Relaxed surfaces of LaFe2Si2 (I4/mmm)

Miller indices refer to the conventional cell with roughly a = 4.0 Å, c = 11.0 Å. A slab's termination, or an adsorbate's site, needn't be the most stable one. Unless it was free, the lattice is the bulk crystal's, which may come from another functional.

A (001) slab (8 Fe, 4 La and 8 Si atoms), relaxed in RPBE:
20
Lattice="5.7681 0 0 0 5.7685 0 0 0 25.6707" pbc="T T F"
La 2.884 2.884 8.186
Si 2.884 0 9.318
Si 0 2.884 9.318
Fe 1.424 1.424 10.344
Fe 4.344 1.424 10.344
Fe 1.424 4.344 10.344
Fe 4.344 4.344 10.344
Si 0 0 11.445
Si 2.884 2.884 11.394
La 2.884 0 12.835
La 0 2.884 12.835
Si 2.884 2.884 14.225
Si 0 0 14.276
Fe 1.46 1.46 15.327
Fe 4.308 1.46 15.327
Fe 1.46 4.308 15.327
Fe 4.308 4.308 15.327
Si 2.884 0 16.353
Si 0 2.884 16.353
La 0 0 17.485

A (001) slab with H added as an adsorbate (8 Fe, 1 H, 4 La and 8 Si atoms), relaxed in RPBE with the first 13 atoms held:
21
Lattice="5.7681 0 0 0 5.7685 0 0 0 25.6707" pbc="T T F"
La 2.884 2.884 6.936
Si 2.884 0 8.068
Si 0 2.884 8.068
Fe 1.424 1.424 9.094
Fe 4.344 1.424 9.094
Fe 1.424 4.344 9.094
Fe 4.344 4.344 9.094
Si 2.884 2.884 10.144
Si 0 0 10.195
La 2.884 0 11.585
La 0 2.884 11.585
Si 0 0 13.026
Si 2.884 2.884 12.975
Fe 1.454 1.466 14.09
Fe 4.314 1.466 14.09
Fe 1.454 4.303 14.09
Fe 4.314 4.303 14.09
Si 2.884 0 15.115
Si 0 2.884 15.116
La 0 0 16.254
H 2.884 0 16.732

A (001) slab with CH3 added as an adsorbate (1 C, 8 Fe, 3 H, 4 La and 8 Si atoms), relaxed in RPBE with the first 13 atoms held:
24
Lattice="5.7681 0 0 0 5.7685 0 0 0 25.6707" pbc="T T F"
La 2.884 2.884 6.936
Si 2.884 0 8.068
Si 0 2.884 8.068
Fe 1.424 1.424 9.094
Fe 4.344 1.424 9.094
Fe 1.424 4.344 9.094
Fe 4.344 4.344 9.094
Si 2.884 2.884 10.144
Si 0 0 10.195
La 2.884 0 11.585
La 0 2.884 11.585
Si 0 0 13.026
Si 2.884 2.884 12.975
Fe 1.458 1.465 14.097
Fe 4.31 1.465 14.097
Fe 1.461 4.304 14.097
Fe 4.307 4.304 14.097
Si 2.884 5.766 15.089
Si 0 2.898 15.176
La 0 0.038 16.211
C 0 2.787 17.245
H 0.909 2.286 17.63
H 4.859 2.286 17.63
H 0 3.748 17.796

A (001) slab with CH3 added as an adsorbate (1 C, 8 Fe, 3 H, 4 La and 8 Si atoms), relaxed in RPBE with the first 13 atoms held:
24
Lattice="5.7681 0 0 0 5.7685 0 0 0 25.6707" pbc="T T F"
La 2.884 2.884 6.936
Si 2.884 0 8.068
Si 0 2.884 8.068
Fe 1.424 1.424 9.094
Fe 4.344 1.424 9.094
Fe 1.424 4.344 9.094
Fe 4.344 4.344 9.094
Si 2.884 2.884 10.144
Si 0 0 10.195
La 2.884 0 11.585
La 0 2.884 11.585
Si 0 0 13.026
Si 2.884 2.884 12.975
Fe 1.457 1.457 14.049
Fe 1.457 4.311 14.049
Fe 4.311 4.311 14.049
Fe 4.311 1.457 14.05
Si 2.884 0 15.042
Si 0 2.885 15.042
La 5.765 0.003 16.556
C 5.708 0.074 19.036
H 4.934 0.774 19.409
H 0.903 0.406 19.471
H 5.483 4.854 19.482
